Relaxed crystal structures

BaIrGa6 (P4/mmm), relaxed in r2SCAN:
{"group": "P4/mmm", "cell": {"a": 4.396, "c": 8.27}, "sites": [["Ba", "1a", 0, 0, 0], ["Ir", "1b", 0, 0, 0.5], ["Ga", "2h", 0.5, 0.5, 0.1552], ["Ga", "4i", 0, 0.5, 0.3377]]}

NaBaHg6 (P-6m2), relaxed in r2SCAN:
{"group": "P-6m2", "cell": {"a": 7.046, "c": 5.231}, "sites": [["Na", "1a", 0, 0, 0], ["Ba", "1d", "1/3", "2/3", 0.5], ["Hg", "3j", 0.5183, 0.4817, 0], ["Hg", "3k", 0.8329, 0.1671, 0.5]]}

BaSrPb6 (P3m1), relaxed in r2SCAN:
{"group": "P3m1", "cell": {"a": 7.266, "c": 17.424}, "sites": [["Ba", "1a", 0, 0, 0], ["Ba", "1a", 0, 0, 0.5011], ["Ba", "1b", "1/3", "2/3", 0.1517], ["Sr", "1b", "1/3", "2/3", 0.8366], ["Sr", "1c", "2/3", "1/3", 0.3381], ["Sr", "1c", "2/3", "1/3", 0.654], ["Pb", "3d", 0.1538, 0.8462, 0.3219], ["Pb", "3d", 0.1803, 0.8197, 0.6632], ["Pb", "3d", 0.4776, 0.5224, 0.4899], ["Pb", "3d", 0.5232, 0.4768, 0.9866], ["Pb", "3d", 0.8181, 0.1819, 0.1638], ["Pb", "3d", 0.8419, 0.1581, 0.8213]]}

KBaHg6 (P-6m2), relaxed in r2SCAN:
{"group": "P-6m2", "cell": {"a": 7.228, "c": 5.311}, "sites": [["K", "1a", 0, 0, 0], ["Ba", "1d", "1/3", "2/3", 0.5], ["Hg", "3j", 0.5182, 0.4818, 0], ["Hg", "3k", 0.8183, 0.1817, 0.5]]}

KBaHg6 (Amm2), relaxed in r2SCAN:
{"group": "Amm2", "cell": {"a": 5.287, "b": 21.668, "c": 12.592}, "sites": [["Ba", "2a", 0, 0, 0], ["K", "4d", 0, 0.1638, 0.4924], ["K", "2b", 0.5, 0, 0.3343], ["Ba", "4e", 0.5, 0.3305, 0.3261], ["Hg", "2a", 0, 0, 0.5194], ["Hg", "4d", 0, 0.0902, 0.2368], ["Hg", "4d", 0, 0.0747, 0.7425], ["Hg", "4d", 0, 0.2395, 0.23], ["Hg", "4d", 0, 0.3317, 0.5094], ["Hg", "2b", 0.5, 0, 0.8175], ["Hg", "4e", 0.5, 0.2557, 0.58], ["Hg", "4e", 0.5, 0.0749, 0.5933], ["Hg", "4e", 0.5, 0.0938, 0.0877], ["Hg", "4e", 0.5, 0.1649, 0.3088]]}

BaIn6Sn (P4/mmm), relaxed in r2SCAN:
{"group": "P4/mmm", "cell": {"a": 5.363, "c": 8.423}, "sites": [["Ba", "1a", 0, 0, 0], ["In", "2h", 0.5, 0.5, 0.1684], ["In", "4i", 0, 0.5, 0.3206], ["Sn", "1b", 0, 0, 0.5]]}

BaSrPb6 (R-3m), relaxed in r2SCAN:
{"group": "R-3m", "cell": {"a": 7.265, "c": 34.844}, "sites": [["Ba", "6c", 0, 0, 0.1298], ["Sr", "6c", 0, 0, 0.2886], ["Pb", "18h", 0.4793, 0.5207, 0.1219], ["Pb", "18h", 0.491, 0.509, 0.2919]]}

BaSrPb6 (R3m), relaxed in r2SCAN:
{"group": "R3m", "cell": {"a": 7.286, "c": 17.387}, "sites": [["Ba", "3a", 0, 0, 0], ["Sr", "3a", 0, 0, 0.5007], ["Pb", "9b", 0.5181, 0.4819, 0.012], ["Pb", "9b", 0.5184, 0.4816, 0.5121]]}

BaSrPb6 (Fm-3m), relaxed in r2SCAN:
{"group": "Fm-3m", "cell": {"a": 10.114}, "sites": [["Ba", "4a", 0, 0, 0], ["Sr", "4b", 0.5, 0.5, 0.5], ["Pb", "24d", 0, 0.25, 0.25]]}
